Relaxed point defects in Ag2GeO3 (P212121)

Each is one defect in a periodic cell, named by the atoms that it adds and removes. Nearby atoms may have rearranged, and its site needn't be the most stable one. Unless it was free, the lattice is the bulk crystal's, which may come from another functional.

One interstitial H atom (Ag32Ge16HO48, charge +1), loosely relaxed in HSE06:
97
Lattice="9.3054 6.9873 0 9.3054 -6.9873 0 0 6.9873 -10.5697" pbc="T T T"
H 8.989 12.783 -10.407
O 7.766 11.12 -10.292
O 12.334 4.04 -10.153
O 12.301 11.126 -10.175
O 7.709 4.135 -10.14
O 7.991 1.294 -9.862
Ge 11.57 2.516 -9.867
Ge 6.83 2.669 -9.86
O 3.43 8.136 -9.906
O 8.085 8.237 -9.933
O 12.727 8.243 -9.908
Ge 6.941 9.618 -9.938
Ge 11.542 9.59 -9.9
Ag 6.612 6.136 -9.254
Ag 11.267 6.095 -9.307
Ag 2.05 6.086 -9.185
Ag 15.876 6.091 -9.237
O 10.697 2.444 -8.351
O 10.695 9.516 -8.363
O 6.132 9.586 -8.384
O 6.008 2.579 -8.319
Ag 9.226 4.227 -8.204
Ag 13.862 4.215 -8.191
Ag 4.552 4.276 -8.132
Ag 9.243 11.191 -8.076
Ag 9.395 7.715 -7.69
Ag 4.799 7.807 -7.653
Ag 14.032 7.751 -7.657
Ag 9.391 0.724 -7.592
O 12.561 5.994 -7.57
O 7.89 6.001 -7.503
O 17.228 5.959 -7.53
O 3.335 6.039 -7.415
Ag 2.684 2.607 -6.577
Ag 7.337 2.625 -6.564
Ag 12 2.592 -6.595
Ag 7.371 9.582 -6.572
Ge 7.078 -0.939 -5.983
O 10.556 4.7 -5.997
Ge 7.066 6.085 -5.957
Ge 11.719 6.07 -6.034
Ge 11.752 -0.903 -5.904
O 1.286 4.71 -5.889
O 5.913 4.712 -5.889
O 15.234 4.674 -5.95
O 6.265 0.576 -5.752
O 10.924 0.602 -5.679
O 6.272 7.603 -5.688
O 10.912 7.576 -5.743
O 8.605 2.914 -4.853
O 13.242 2.889 -4.886
O 3.926 2.9 -4.846
O 17.902 2.9 -4.832
O 8.242 -1.207 -4.65
O 12.899 5.778 -4.717
Ge 9.406 -2.574 -4.576
O 12.892 -1.208 -4.558
Ge 4.744 4.405 -4.57
Ge 9.411 4.433 -4.649
Ge 14.051 4.401 -4.633
O 8.255 5.802 -4.643
Ag 4.984 0.859 -4.036
Ag 9.687 0.889 -3.97
Ag 14.346 0.892 -3.968
Ag 9.678 7.889 -4.003
O 10.298 4.535 -3.125
O 14.858 4.503 -3.079
O 10.223 -2.512 -3.025
Ag 6.996 2.65 -2.996
O 5.586 4.44 -3.03
Ag 11.753 2.743 -2.932
Ag 2.431 2.757 -2.899
Ag 16.365 2.768 -2.922
Ag 11.617 6.249 -2.551
Ag 6.89 -0.738 -2.419
Ag 11.561 -0.737 -2.355
Ag 6.882 6.193 -2.387
O 3.723 0.947 -2.208
O 17.674 0.926 -2.207
O 8.383 0.981 -2.229
O 13.057 0.995 -2.215
Ag 8.929 4.159 -1.516
Ag 8.928 -2.61 -1.292
Ag 13.594 -2.609 -1.274
Ag 13.567 4.414 -1.311
O 10.446 -4.854 -0.657
Ge 4.598 0.898 -0.681
Ge 9.231 0.905 -0.694
Ge 13.883 0.945 -0.671
O 5.737 2.288 -0.656
O 10.411 2.263 -0.681
O 15.028 2.336 -0.653
Ge 9.095 -5.982 -0.637
O 5.418 -0.605 -0.432
O 10.023 -0.612 -0.433
O 14.694 -0.565 -0.4
O 9.736 6.376 -0.128

One interstitial H atom (Ag32Ge16HO48, atomic moments summing to 0.6 μB), relaxed in HSE06:
97
Lattice="9.3054 6.9873 0 9.3054 -6.9873 0 0 6.9873 -10.5697" pbc="T T T"
H 8.96 12.772 -10.39
O 7.752 11.133 -10.285
O 12.298 4.032 -10.155
O 12.292 11.121 -10.173
O 7.694 4.126 -10.136
O 7.959 1.277 -9.863
Ge 11.543 2.504 -9.866
Ge 6.81 2.663 -9.859
O 3.416 8.134 -9.909
O 8.064 8.246 -9.936
O 12.705 8.237 -9.918
Ge 6.925 9.632 -9.934
Ge 11.525 9.588 -9.899
Ag 6.611 6.123 -9.259
Ag 11.261 6.078 -9.308
Ag 2.062 6.074 -9.213
Ag 15.854 6.069 -9.231
O 10.681 9.504 -8.362
O 6.115 9.59 -8.381
O 10.674 2.429 -8.348
O 5.985 2.571 -8.319
Ag 9.22 4.207 -8.193
Ag 13.849 4.199 -8.181
Ag 4.55 4.269 -8.118
Ag 9.245 11.182 -8.07
Ag 9.399 7.704 -7.698
Ag 14.034 7.744 -7.665
Ag 4.804 7.803 -7.662
Ag 9.399 0.7 -7.602
O 12.582 5.985 -7.571
O 17.242 5.948 -7.531
O 7.912 5.986 -7.509
O 3.352 6.036 -7.423
Ag 2.69 2.592 -6.572
Ag 7.342 2.599 -6.557
Ag 12.001 2.575 -6.588
Ag 7.378 9.566 -6.565
Ge 7.1 -0.943 -5.98
O 10.584 4.696 -5.992
Ge 7.088 6.08 -5.962
Ge 11.742 6.07 -6.033
Ge 11.774 -0.905 -5.909
O 1.31 4.705 -5.884
O 5.942 4.702 -5.882
O 15.258 4.667 -5.941
O 6.287 0.572 -5.753
O 10.943 0.599 -5.68
O 6.288 7.597 -5.704
O 10.933 7.575 -5.749
O 13.258 2.893 -4.879
O 3.944 2.904 -4.841
O 8.625 2.921 -4.845
O 17.919 2.904 -4.822
O 12.92 5.782 -4.713
Ge 9.426 -2.571 -4.57
O 8.267 -1.199 -4.646
O 12.918 -1.198 -4.563
Ge 4.762 4.408 -4.567
Ge 9.432 4.441 -4.646
Ge 14.071 4.402 -4.625
O 8.281 5.815 -4.649
Ag 4.99 0.874 -4.043
Ag 9.699 0.908 -3.973
Ag 14.357 0.907 -3.979
Ag 9.689 7.908 -4.006
O 14.875 4.508 -3.07
O 10.313 4.554 -3.119
O 10.239 -2.501 -3.016
Ag 6.993 2.656 -3.011
O 5.593 4.45 -3.021
Ag 2.437 2.772 -2.895
Ag 11.761 2.763 -2.934
Ag 16.373 2.775 -2.919
Ag 11.614 6.273 -2.547
Ag 6.886 -0.72 -2.42
Ag 11.552 -0.721 -2.359
Ag 6.871 6.205 -2.393
O 17.653 0.925 -2.213
O 3.716 0.967 -2.211
O 8.375 0.996 -2.235
O 13.043 1.002 -2.227
Ag 8.914 4.158 -1.528
Ag 8.921 -2.599 -1.288
Ag 13.578 -2.586 -1.266
Ag 13.565 4.43 -1.309
O 10.42 -4.876 -0.652
Ge 4.59 0.91 -0.684
Ge 9.214 0.913 -0.695
Ge 13.865 0.947 -0.681
O 5.722 2.307 -0.655
O 10.392 2.272 -0.682
O 15.008 2.338 -0.656
Ge 9.067 -6.002 -0.638
O 5.412 -0.594 -0.44
O 10.003 -0.605 -0.433
O 14.672 -0.564 -0.405
O 9.694 6.352 -0.128

One interstitial H atom (Ag32Ge16HO48, charge -1), relaxed in HSE06:
97
Lattice="9.3054 6.9873 0 9.3054 -6.9873 0 0 6.9873 -10.5697" pbc="T T T"
O 12.335 4.023 -10.168
O 12.354 11.119 -10.159
O 7.692 4.057 -10.098
O 7.743 11.085 -10.088
O 3.41 8.15 -9.962
Ge 11.532 2.511 -9.894
O 8.106 8.198 -9.876
O 12.663 8.221 -9.896
Ge 11.537 9.617 -9.876
O 8.006 1.194 -9.807
Ge 6.855 2.563 -9.829
Ge 6.948 9.571 -9.829
Ag 11.288 6.038 -9.313
Ag 1.931 6.108 -9.266
Ag 15.9 6.07 -9.272
Ag 6.621 6.052 -9.201
O 10.769 2.442 -8.311
O 5.987 2.508 -8.302
O 6.1 9.446 -8.298
O 10.709 9.569 -8.339
Ag 9.247 4.146 -8.19
Ag 13.897 4.12 -8.214
Ag 4.527 4.221 -8.144
Ag 9.241 11.241 -8.133
Ag 9.376 7.698 -7.772
Ag 9.383 0.728 -7.666
Ag 4.756 7.682 -7.662
Ag 14.006 7.666 -7.695
O 12.611 5.841 -7.582
O 7.919 5.906 -7.5
O 3.233 5.986 -7.499
O 17.214 5.977 -7.507
Ag 7.322 2.599 -6.576
Ag 12.05 2.555 -6.56
Ag 2.682 2.559 -6.533
Ag 7.381 9.589 -6.542
Ge 11.712 6.007 -6.079
Ge 7.062 -0.923 -5.977
Ge 11.713 -0.917 -5.952
Ge 7.113 6.057 -5.954
O 10.868 7.507 -6.034
O 10.574 4.619 -5.95
O 1.257 4.697 -5.875
O 5.938 4.704 -5.886
O 15.221 4.69 -5.922
O 6.229 0.584 -5.776
O 10.896 0.589 -5.701
O 6.305 7.57 -5.716
O 8.537 2.912 -4.851
O 3.953 2.927 -4.839
O 13.268 2.895 -4.84
O 17.853 2.962 -4.793
O 12.855 5.789 -4.712
O 8.22 -1.159 -4.634
O 12.907 -1.171 -4.639
Ge 4.749 4.438 -4.582
Ge 9.413 4.389 -4.605
Ge 14.029 4.436 -4.611
O 8.309 5.808 -4.641
Ge 9.386 -2.527 -4.543
Ag 9.601 7.986 -4.099
Ag 5.115 0.889 -4.006
Ag 9.657 0.931 -3.98
Ag 14.362 0.916 -3.987
O 10.247 4.387 -3.067
O 14.851 4.535 -3.063
O 10.217 -2.38 -3.013
Ag 2.347 2.66 -3.032
O 5.566 4.516 -3.028
Ag 11.739 2.735 -2.882
Ag 7.062 2.788 -2.853
H 1.476 1.051 -2.781
Ag 16.32 2.812 -2.8
Ag 11.413 6.348 -2.502
Ag 6.904 -0.726 -2.354
Ag 11.553 -0.676 -2.398
Ag 6.835 6.226 -2.353
O 3.971 0.97 -2.242
O 8.375 1.021 -2.192
O 13.047 1.003 -2.205
O 17.401 0.993 -2.057
Ag 13.532 -2.652 -1.32
Ag 8.946 4.414 -1.288
Ag 13.547 4.469 -1.319
Ag 8.934 -2.591 -1.249
Ge 4.66 0.904 -0.659
Ge 9.238 0.936 -0.67
Ge 9.119 -6.079 -0.644
O 10.26 -4.694 -0.553
Ge 13.843 0.921 -0.64
O 5.785 2.305 -0.575
O 10.384 2.315 -0.642
O 14.978 2.305 -0.58
O 10.032 -0.581 -0.425
O 14.575 -0.619 -0.354
O 9.931 6.391 -0.357
O 5.445 -0.613 -0.339
